Relaxed structures from a DFT study of gaseous Ge(NCO)4; name: tetrakis(isocyanato)germane

They can include metastable forms and fragments. An ion may have rearranged or come apart. Learned potentials proposed many of the starting structures.

The neutral form of Ge(NCO)4 (4 C, 1 Ge, 4 N and 4 O atoms, singlet), relaxed in ωB97X-D3(BJ):
13
pbc="F F F"
Ge -0.003 0.013 0.005
O 0.945 -1.453 -3.49
C 0.789 -1.289 -2.348
N 0.661 -1.195 -1.15
O 2.606 0.821 2.804
C 1.961 0.832 1.835
N 1.335 0.91 0.805
O -1.502 3.505 -0.896
C -1.247 2.371 -0.863
N -1.036 1.181 -0.892
O -2.035 -2.937 1.559
C -1.502 -1.92 1.374
N -0.972 -0.84 1.258

The cation of Ge(NCO)4 (4 C, 1 Ge, 4 N and 4 O atoms, charge +1, doublet), relaxed in ωB97X-D3(BJ):
13
pbc="F F F"
Ge 0.108 -0.015 -0.023
O 2.435 -2.237 -2.21
C 1.537 -1.746 -1.683
N 0.535 -1.279 -1.164
O 3.622 0.964 1.331
C 2.5 0.91 1.082
N 1.298 0.92 0.865
O -2.346 3.034 -0.044
C -1.773 2.086 -0.345
N -1.209 1.062 -0.75
O -3.201 -1.898 0.88
C -2.252 -1.256 0.948
N -1.253 -0.545 1.113

The anion of Ge(NCO)4 (4 C, 1 Ge, 4 N and 4 O atoms, charge -1, doublet), relaxed in ωB97X-D3(BJ):
13
pbc="F F F"
Ge 0.07 -0.335 -0.214
O -2.005 2.891 -1.314
C -1.269 1.967 -1.282
N -0.505 1.048 -1.333
O -2.422 -0.554 2.995
C -1.657 -0.109 2.2
N -0.889 0.372 1.417
O 0.52 -3.65 -2.537
C 0.631 -2.552 -2.094
N 0.775 -1.438 -1.684
O 2.772 1.306 2.211
C 2.227 0.79 1.299
N 1.753 0.263 0.336

The neutral form of Ge(NCO)3 (3 C, 1 Ge, 3 N and 3 O atoms, doublet), relaxed in ωB97X-D3(BJ):
10
pbc="F F F"
Ge -0.106 0.212 -0.264
O -3.427 -1.83 -0.83
C -2.331 -1.516 -0.604
N -1.176 -1.261 -0.359
O -0.199 2.281 3.089
C -0.044 1.45 2.29
N 0.143 0.545 1.514
O 3.252 0.401 -2.315
C 2.379 0.065 -1.625
N 1.509 -0.347 -0.897

The cation of Ge(NCO)3 (3 C, 1 Ge, 3 N and 3 O atoms, charge +1, singlet), relaxed in ωB97X-D3(BJ):
10
pbc="F F F"
Ge -0.002 0.002 -0.002
O -2.514 -2.749 -0.856
C -1.956 -1.89 -0.353
N -1.422 -0.962 0.259
O -0.474 2.109 3.153
C -0.079 1.665 2.178
N 0.42 1.249 1.13
O 2.995 0.631 -2.29
C 2.036 0.224 -1.824
N 0.995 -0.279 -1.395

The anion of Ge(NCO)3 (3 C, 1 Ge, 3 N and 3 O atoms, charge -1, singlet), relaxed in ωB97X-D3(BJ):
10
pbc="F F F"
Ge -0.242 0.551 -0.61
O -3.054 -2.375 -1.187
C -2.113 -1.744 -0.828
N -1.158 -1.153 -0.438
O -0.59 2.58 2.934
C -0.419 1.75 2.101
N -0.237 0.885 1.305
O 3.69 -0.086 -1.57
C 2.6 -0.152 -1.102
N 1.524 -0.258 -0.605
